Relaxed structures: PbHfO3/BiAl0.5Y0.5O3 on KTa0.75Nb0.25O3(001)

Each layer is strained to the substrate's lattice, and an alloy is one ordered cell. In a superlattice, the layers' middles were held while the interfaces relaxed.

Bulk BiAl0.5Y0.5O3, strained in its (001) plane, started from a⁻a⁻c⁺ tilts (BiAl0.5Y0.5O3), relaxed in r2SCAN:
{"group": "P2_1/c", "cell": {"a": 5.645, "b": 5.645, "c": 9.765, "beta": 124.83}, "sites": [["Al", "2a", 0, 0, 0], ["Bi", "4e", 0.2462, 0.0403, 0.7397], ["O", "4e", 0.1223, 0.0226, 0.231], ["O", "4e", 0.2038, 0.7049, 0.0433], ["O", "4e", 0.3396, 0.1818, 0.0611], ["Y", "2d", 0.5, 0, 0.5]]}

Bulk BiAl0.5Y0.5O3, strained in its (001) plane, started from a⁻a⁻c⁻ tilts (BiAl0.5Y0.5O3), relaxed in r2SCAN:
{"group": "P-1", "cell": {"a": 5.556, "b": 5.567, "c": 5.645, "alpha": 63.56, "beta": 63.51, "gamma": 61.0}, "sites": [["Al", "1a", 0, 0, 0], ["Bi", "2i", 0.2233, 0.2221, 0.2157], ["O", "2i", 0.1458, 0.3147, 0.8108], ["O", "2i", 0.19, 0.8517, 0.6908], ["O", "2i", 0.3225, 0.799, 0.1418], ["Y", "1h", 0.5, 0.5, 0.5]]}

A superlattice of the two layers (6 Al, 11 Bi, 13 Hf, 72 O, 13 Pb and 5 Y atoms), relaxed in r2SCAN:
120
Lattice="5.645 0 0 0 5.645 0 0.0599 -2.0475 50.0322" pbc="T T T"
O 4.424 4.09 0.114
O 4.201 1.213 0.322
Bi 5.636 2.302 1.716
O 0.4 0.072 1.855
O 2.406 2.47 2.073
Bi 2.795 0.176 2.178
O 4.319 1.442 3.525
O 3.753 4.183 3.867
Al 2.838 2.518 4.015
O 1.869 0.893 4.149
Y 5.635 5.346 4.06
O 1.344 3.607 4.548
O 3.311 2.588 5.945
Bi 2.82 4.795 5.888
O 5.174 4.884 6.294
Bi 0.018 2.658 6.359
O 1.498 3.856 7.704
O 0.976 0.954 8.031
Y 2.844 2.135 8.203
Al 0.022 4.957 8.203
O 4.712 3.315 8.374
O 4.191 0.414 8.701
Bi 0.023 1.634 10.029
O 0.504 5.03 10.091
O 2.373 1.718 10.415
Bi 2.854 5.114 10.477
O 4.331 0.689 11.805
O 3.81 3.433 12.132
Al 2.855 1.791 12.304
Y 0.033 4.613 12.304
O 1.901 0.149 12.475
O 1.379 2.892 12.802
Bi 2.857 4.112 14.13
O 3.337 1.864 14.192
O 5.207 4.196 14.516
Bi 0.042 1.948 14.579
O 1.524 3.175 15.897
O 0.985 0.281 16.224
Y 2.867 1.45 16.405
Al 0.041 4.275 16.394
O 4.742 2.622 16.574
O 4.201 -0.283 16.907
Bi 0.047 0.942 18.245
O 0.53 4.345 18.263
O 2.397 1.017 18.602
Bi 2.871 4.445 18.69
O 4.329 -0.024 20.067
O 3.86 2.657 20.375
Y 0.036 3.861 20.426
Al 2.832 1.126 20.546
O 1.86 -0.519 20.643
O 1.307 2.118 20.936
Pb 2.831 3.745 22.381
O 3.318 1.016 22.52
Bi 5.586 1.306 22.601
O 5.412 3.526 22.674
O 1.188 -0.187 24.451
O 1.737 2.581 24.522
Hf 2.904 0.915 24.623
Hf 0.063 3.803 24.732
O 4.669 1.978 24.76
O 4.011 -0.78 24.92
Pb 0.128 0.984 26.78
O 2.701 1.006 26.767
O 0.259 3.609 26.809
Pb 2.848 3.683 26.818
O 4.607 -0.21 28.781
O 3.986 2.619 28.82
Hf 2.885 0.894 28.884
Hf 0.067 3.723 28.918
O 1.796 -0.836 28.957
O 1.159 1.988 29.035
O 3.06 0.858 31.007
Pb 5.647 0.882 31.021
Pb 2.934 3.717 31.02
O 5.533 3.723 31.016
O 1.153 -0.223 33.032
O 1.789 2.6 33.032
Hf 2.882 0.871 33.124
Hf 0.06 3.694 33.124
O 3.976 -0.858 33.217
O 4.612 1.965 33.217
Pb 0.115 0.859 35.238
O 2.705 0.859 35.238
O 0.237 3.682 35.238
Pb 2.827 3.682 35.238
O 4.612 -0.247 37.259
O 3.976 2.576 37.259
O 1.789 -0.882 37.444
Hf 2.882 0.847 37.351
O 1.153 1.941 37.444
Hf 0.06 3.67 37.351
O 3.06 0.835 39.465
Pb 5.649 0.835 39.465
Pb 2.938 3.658 39.465
O 5.528 3.658 39.465
O 1.16 -0.289 41.537
O 1.793 2.539 41.472
Hf 2.884 0.811 41.592
Hf 0.062 3.632 41.615
O 3.982 -0.916 41.703
O 4.622 1.894 41.666
Pb 0.111 0.843 43.714
O 2.711 0.875 43.723
O 0.242 3.492 43.742
Pb 2.819 3.577 43.749
O 4.599 -0.35 45.688
Hf 2.89 0.758 45.833
O 3.953 2.501 45.827
O 1.794 -0.981 45.931
Hf 5.697 3.585 45.918
O 1.157 1.851 46.003
O 3.067 0.595 47.958
Pb 0.059 0.749 48.026
Pb 2.954 3.634 47.952
O 5.469 3.62 48.017
O 1.524 2.293 49.822
O 1.213 -0.55 49.878
Al 0.088 3.474 49.943
Hf 2.856 0.826 49.999
